Relaxed structures: ZrSe2I2

In ZrSe2I2, every Zr atom was replaced by Ti or Hf. Each began in the structure of ZrSe2I2, and the atoms and the lattice relaxed within its symmetry.

TiSe2I2 (C2/m), relaxed in rVV10 (our DFT code):
{"group": "C2/m", "cell": {"a": 7.202, "b": 12.384, "c": 7.374, "beta": 111.84}, "sites": [["I", "8j", 0.2407, 0.2047, 0.7576], ["Se", "4i", 0.1215, 0, 0.3104], ["Se", "4i", 0.1921, 0.5, 0.892], ["Ti", "4g", 0, 0.1326, 0]]}

TiSe2I2 (C2/m), relaxed in r2SCAN+D3(BJ) (our DFT code):
{"group": "C2/m", "cell": {"a": 7.151, "b": 12.246, "c": 7.411, "beta": 111.59}, "sites": [["I", "8j", 0.2394, 0.2057, 0.7617], ["Se", "4i", 0.1195, 0, 0.3023], ["Se", "4i", 0.1964, 0.5, 0.8945], ["Ti", "4g", 0, 0.1334, 0]]}

TiSe2I2 (C2/m), relaxed in r2SCAN+D3(BJ)-ATM (our DFT code):
{"group": "C2/m", "cell": {"a": 7.169, "b": 12.256, "c": 7.46, "beta": 111.45}, "sites": [["I", "8j", 0.2397, 0.2058, 0.7631], ["Se", "4i", 0.1184, 0, 0.3], ["Se", "4i", 0.1977, 0.5, 0.8955], ["Ti", "4g", 0, 0.1334, 0]]}

HfSe2I2 (C2/m), relaxed in rVV10 (our DFT code):
{"group": "C2/m", "cell": {"a": 7.3, "b": 12.837, "c": 7.438, "beta": 110.92}, "sites": [["Hf", "4g", 0, 0.1348, 0], ["I", "8j", 0.2389, 0.2045, 0.7534], ["Se", "4i", 0.1226, 0, 0.3151], ["Se", "4i", 0.1858, 0.5, 0.8869]]}

HfSe2I2 (C2/m), relaxed in r2SCAN+D3(BJ)-ATM (our DFT code):
{"group": "C2/m", "cell": {"a": 7.279, "b": 12.703, "c": 7.54, "beta": 110.52}, "sites": [["Hf", "4g", 0, 0.1355, 0], ["I", "8j", 0.2373, 0.206, 0.7594], ["Se", "4i", 0.1199, 0, 0.3041], ["Se", "4i", 0.192, 0.5, 0.891]]}

TiSe2I2 (C2/m), held on the lattice of ZrSe2I2, relaxed in HSE06+D3 (VASP):
{"group": "C2/m", "cell": {"a": 7.295, "b": 12.755, "c": 7.671, "beta": 110.34}, "sites": [["I", "8j", 0.2387, 0.2105, 0.7749], ["Se", "4i", 0.1054, 0, 0.2837], ["Se", "4i", 0.2105, 0.5, 0.9033], ["Ti", "4g", 0, 0.1323, 0]]}

TiSe2I2 (C2/m), held on the lattice of ZrSe2I2, relaxed in rVV10 (our DFT code):
{"group": "C2/m", "cell": {"a": 7.326, "b": 12.912, "c": 7.451, "beta": 111.01}, "sites": [["I", "8j", 0.2421, 0.2081, 0.763], ["Se", "4i", 0.1109, 0, 0.3028], ["Se", "4i", 0.2016, 0.5, 0.8957], ["Ti", "4g", 0, 0.1317, 0]]}

TiSe2I2 (C2/m), held on the lattice of ZrSe2I2, relaxed in r2SCAN+D3(BJ) (our DFT code):
{"group": "C2/m", "cell": {"a": 7.297, "b": 12.778, "c": 7.507, "beta": 110.73}, "sites": [["I", "8j", 0.2412, 0.2094, 0.7677], ["Se", "4i", 0.1086, 0, 0.294], ["Se", "4i", 0.2068, 0.5, 0.8984], ["Ti", "4g", 0, 0.1323, 0]]}

TiSe2I2 (C2/m), held on the lattice of ZrSe2I2, relaxed in r2SCAN+D3(BJ)-ATM (our DFT code):
{"group": "C2/m", "cell": {"a": 7.314, "b": 12.789, "c": 7.552, "beta": 110.59}, "sites": [["I", "8j", 0.2417, 0.2096, 0.7691], ["Se", "4i", 0.1074, 0, 0.2919], ["Se", "4i", 0.2079, 0.5, 0.8992], ["Ti", "4g", 0, 0.1324, 0]]}
